Relaxed structures from a DFT study of Cl on O's site in amorphous In-Ga-Zn oxide (In:Ga:Zn = 4:1:1)

They can include metastable forms and reference structures, such as a clean host or a free molecule. Learned potentials proposed many of the starting structures, and made any amorphous part.

A periodic cell (ClGa12In48O101Zn12, charge +1), relaxed in r2SCAN:
174
Lattice="13.1555 0 0 0 13.1555 0 0 0 13.1555" pbc="T T T"
O 11.008 8.271 0.001
O 1.114 0.62 0.191
O 4.89 3.498 0.205
In 7.064 6.861 0.407
In 3.415 7.319 0.358
In 8.901 3.747 0.463
O 9.605 11.108 0.563
Ga 11.437 1.51 0.79
In 5.987 1.706 0.752
O 2.476 11.507 0.848
O 9.626 1.766 1.018
O 2.286 5.564 1.044
In 3.006 0.443 1.138
In 10.54 6.644 1.13
O 12.36 5.243 1.189
O 11.628 12.899 1.185
O 0.813 8.217 1.268
In 0.404 11.992 1.273
O 5.363 10.967 1.41
O 7.407 0.209 1.529
O 8.802 7.889 1.58
In 3.795 4.245 1.749
O 7.375 3.113 1.786
In 3.595 10.039 1.992
O 9.86 4.773 2.064
O 6.308 5.895 2.069
O 2.757 2.439 2.236
O 12.15 2.502 2.177
O 3.717 7.955 2.314
O 4.773 0.578 2.407
In 0.734 6.368 2.367
In 10.356 11.527 2.461
O 12.293 10.812 2.617
Ga 11.716 4.228 2.688
O 1.363 0.075 2.903
In 8.545 1.514 2.861
O 11.893 7.256 2.947
In 6.296 12.095 2.854
In 0.841 2.223 3.193
In 7.722 4.849 3.205
In 13.095 9.052 3.192
O 8.417 10.939 3.265
O 0.568 4.4 3.365
In 8.334 8.737 3.441
O 1.977 10.112 3.444
In 5.125 7.009 3.489
O 6.265 8.781 3.502
O 3.918 5.068 3.658
O 10.06 0.057 3.791
In 3.829 1.664 3.957
O 7.28 0.377 4.241
O 8.653 6.525 4.226
O 1.615 6.973 4.186
O 8.357 3.117 4.364
O 11.169 4.645 4.448
O 5.171 11.149 4.374
O 5.406 2.846 4.473
In 10.719 6.845 4.614
O 10.128 8.909 4.621
In 1.625 11.958 4.584
In 2.118 4.987 4.827
O 6.27 5.668 4.79
Zn 8.587 12.189 4.802
O 12.782 1.915 4.882
O 2.245 2.774 5.047
In 11.641 0.263 5.115
In 2.443 8.759 5.098
O 3.054 0.291 5.324
Ga 5.884 9.576 5.275
Ga 5.088 4.395 5.44
O 4.52 8.171 5.441
O 0.167 8.868 5.389
O 12.894 11.823 5.445
Zn 9.513 4.093 5.521
In 6.948 1.971 5.667
O 7.507 8.601 5.742
Ga 7.397 6.713 5.888
In 12.462 3.681 5.985
O 2.721 10.734 5.989
In 4.534 12.16 6.16
O 0.754 5.085 6.396
O 3.738 5.283 6.408
In 9.34 9.315 6.52
O 8.858 11.419 6.497
Ga 1.964 1.728 6.608
O 11.362 6.689 6.582
Zn 12.721 10.249 6.645
O 8.433 5.37 6.664
In 0.295 7.104 6.662
O 5.739 0.617 6.895
O 8.403 1.23 6.938
O 5.971 3.593 6.937
O 5.9 10.714 6.906
O 10.654 3.653 7.016
O 2.37 7.708 6.957
O 11.105 0.408 7.116
Ga 4.256 7.102 7.064
O 6.146 6.811 7.378
O 1.468 0.151 7.54
O 0.285 2.446 7.493
O 11.036 9.935 7.654
Zn 10.501 11.797 7.719
In 7.506 12.631 7.688
Zn 9.925 2.036 7.792
O 3.162 2.514 7.842
Ga 2.442 10.816 7.816
In 10.092 5.787 7.986
Zn 12.817 0.429 8.066
O 9.037 7.934 8.116
O 0.75 10.36 8.222
O 3.723 12.125 8.227
In 5.168 2.037 8.404
In 3.083 4.611 8.391
In 7.159 4.627 8.382
O 0.246 7.381 8.736
O 3.486 9.526 8.704
Zn 7.176 7.813 8.848
O 3.835 6.635 8.887
In 5.155 10.702 9.081
Ga 0.4 3.14 9.197
O 9.053 4.502 9.207
O 9.114 11.972 9.19
O 6.821 2.759 9.334
In 2.099 8.127 9.269
In 2.519 0.34 9.393
O 1.311 4.699 9.365
In 10.495 8.694 9.515
O 6.542 12.283 9.482
O 11.967 12.448 9.459
O 6.764 9.512 9.623
O 9.878 1.625 9.696
O 12.044 3.92 9.876
O 10.656 6.593 9.898
In 12.665 5.941 10
O 6.983 6.132 9.972
O 4.261 1.21 10.145
O 4.34 4.099 10.086
Ga 10.341 13.059 10.093
O 0.927 1.631 10.166
In 0.085 10.855 10.204
Ga 7.916 10.858 10.279
Zn 8.039 2.225 10.636
In 5.029 6.012 10.639
O 12.049 9.278 10.648
O 1.73 12.066 10.641
Zn 10.856 2.878 10.909
Zn 8.966 5.44 10.886
O 9.29 9.737 10.871
O 1.526 9.229 11.073
O 4.622 11.272 11.208
Zn 5.59 13.102 11.171
Cl 2.524 6.435 11.357
In 3.869 2.748 11.645
O 9.18 3.44 11.658
In 2.696 10.761 11.949
O 7.325 11.483 11.949
O 10.242 13.012 11.883
O 7.07 1.178 12.036
Ga 0.681 1.734 12.006
O 12.949 6.414 11.968
O 1.83 3.205 12.294
O 12.1 2.289 12.384
In 12.977 8.593 12.468
O 5.176 6.517 12.636
O 4.339 0.905 12.748
O 7.148 8.71 12.704
In 5.773 10.213 12.665
O 12.976 10.841 12.686
Zn 11.254 11.601 12.695
O 8.773 5.838 12.814
In 0.714 4.835 12.865
In 9.161 9.218 12.909
In 8.456 12.923 12.944
O 3.815 9.288 13.035

A periodic cell (ClGa12In48O101Zn12, charge +1), relaxed in HSE06:
174
Lattice="13.1555 0 0 0 13.1555 0 0 0 13.1555" pbc="T T T"
O 1.13 0.613 0.185
O 4.839 3.483 0.23
In 3.529 7.277 0.319
In 7.102 6.873 0.414
In 8.913 3.763 0.477
O 9.599 11.108 0.574
In 5.978 1.716 0.746
Ga 11.433 1.516 0.813
O 2.465 11.495 0.823
O 2.298 5.593 1.022
In 3.005 0.424 1.129
O 9.638 1.805 1.066
O 12.392 5.274 1.184
In 10.561 6.671 1.167
O 11.626 12.906 1.198
O 0.742 8.249 1.303
In 0.398 11.995 1.272
O 5.326 10.952 1.428
O 7.403 0.212 1.526
O 8.835 7.902 1.599
O 7.374 3.121 1.772
In 3.707 4.201 1.752
In 3.55 10.004 1.945
O 9.892 4.794 2.043
O 6.351 5.929 2.069
O 12.182 2.526 2.163
O 2.734 2.4 2.261
O 3.748 7.932 2.257
O 4.772 0.59 2.38
In 0.754 6.396 2.359
In 10.353 11.539 2.466
O 12.277 10.816 2.618
Ga 11.746 4.249 2.676
In 6.276 12.107 2.84
O 1.347 0.06 2.9
In 8.533 1.524 2.86
O 11.883 7.255 2.967
In 0.831 2.209 3.213
In 7.715 4.853 3.202
In 13.072 9.062 3.188
O 0.606 4.405 3.335
O 8.44 10.933 3.268
In 8.33 8.741 3.447
O 1.99 10.103 3.434
In 5.12 6.99 3.475
O 6.274 8.742 3.511
O 3.913 5.045 3.631
O 10.068 0.049 3.81
In 3.824 1.632 3.961
O 7.289 0.399 4.227
O 8.662 6.491 4.244
O 1.648 6.967 4.162
O 8.341 3.13 4.358
O 11.183 4.654 4.431
O 5.28 11.166 4.41
O 5.372 2.816 4.521
In 10.715 6.85 4.626
O 10.101 8.895 4.644
In 1.653 11.947 4.576
In 2.125 4.981 4.805
O 6.262 5.647 4.781
Zn 8.57 12.185 4.799
O 12.748 1.943 4.884
In 11.658 0.265 5.109
O 2.231 2.739 5.055
In 2.431 8.745 5.084
O 3.119 0.209 5.264
Ga 5.867 9.538 5.275
O 4.49 8.134 5.385
O 0.164 8.848 5.376
O 12.919 11.841 5.427
Zn 9.51 4.119 5.504
Ga 5.096 4.381 5.462
In 6.944 1.961 5.663
O 7.51 8.594 5.734
Ga 7.382 6.707 5.875
In 12.446 3.709 5.982
O 2.714 10.698 5.981
In 4.559 12.128 6.176
O 0.747 5.1 6.344
O 3.735 5.269 6.399
In 9.31 9.341 6.521
O 8.787 11.443 6.526
O 11.377 6.671 6.578
Zn 12.716 10.256 6.617
Ga 1.923 1.821 6.661
O 8.419 5.382 6.684
In 0.305 7.102 6.67
O 5.765 0.594 6.923
O 5.768 10.577 6.927
O 8.407 1.286 6.953
O 5.992 3.585 6.95
O 10.651 3.674 7
Ga 4.244 7.092 7.032
O 2.376 7.715 6.954
O 11.114 0.398 7.104
O 6.119 6.851 7.339
O 1.485 0.23 7.54
O 0.265 2.498 7.52
O 11.015 9.957 7.629
Zn 10.475 11.808 7.723
Zn 9.959 2.056 7.797
O 3.192 2.571 7.825
Ga 2.452 10.76 7.804
In 7.556 12.726 7.759
In 10.077 5.83 7.979
Zn 12.82 0.423 8.065
O 9.04 7.961 8.112
O 0.731 10.429 8.194
O 3.701 12.093 8.225
In 5.163 2.035 8.402
In 3.101 4.624 8.404
In 7.212 4.569 8.381
O 0.276 7.381 8.735
Zn 7.16 7.813 8.804
O 3.448 9.518 8.777
O 3.849 6.62 8.876
In 5.151 10.671 9.065
Ga 0.42 3.157 9.235
O 9.097 4.509 9.206
O 9.115 11.987 9.218
O 6.824 2.728 9.337
O 1.318 4.726 9.336
In 2.117 8.083 9.306
In 2.516 0.303 9.397
In 10.486 8.716 9.515
O 6.538 12.25 9.473
O 11.972 12.466 9.477
O 6.748 9.492 9.637
O 9.892 1.626 9.7
O 6.988 6.099 9.908
O 10.681 6.623 9.861
O 12.094 3.936 9.968
In 12.667 5.963 10
O 4.24 1.211 10.128
O 4.334 4.089 10.107
Ga 10.352 13.068 10.114
O 0.972 1.651 10.187
In 0.089 10.85 10.179
Ga 7.895 10.839 10.282
In 5.062 5.984 10.604
O 12.03 9.314 10.642
O 1.72 12.049 10.642
Zn 8.033 2.214 10.664
Zn 10.851 2.882 10.925
Zn 8.954 5.429 10.89
O 9.266 9.72 10.874
O 1.505 9.22 11.081
O 4.618 11.258 11.212
Zn 5.563 13.092 11.164
Cl 2.572 6.431 11.352
In 3.847 2.742 11.651
O 9.168 3.435 11.678
O 13.007 6.454 11.944
In 2.693 10.74 11.928
O 7.307 11.469 11.948
O 10.201 13.01 11.896
O 7.054 1.159 12.047
Ga 0.678 1.745 12.023
O 1.813 3.228 12.312
O 12.086 2.241 12.387
In 12.961 8.62 12.471
O 5.253 6.508 12.58
O 4.325 0.916 12.742
In 5.762 10.219 12.684
O 12.956 10.844 12.705
Zn 11.244 11.625 12.712
O 8.764 5.835 12.808
O 7.153 8.74 12.774
In 0.729 4.879 12.859
In 9.168 9.225 12.917
In 8.425 12.892 12.945
O 3.815 9.268 13.009
O 10.994 8.245 13.122
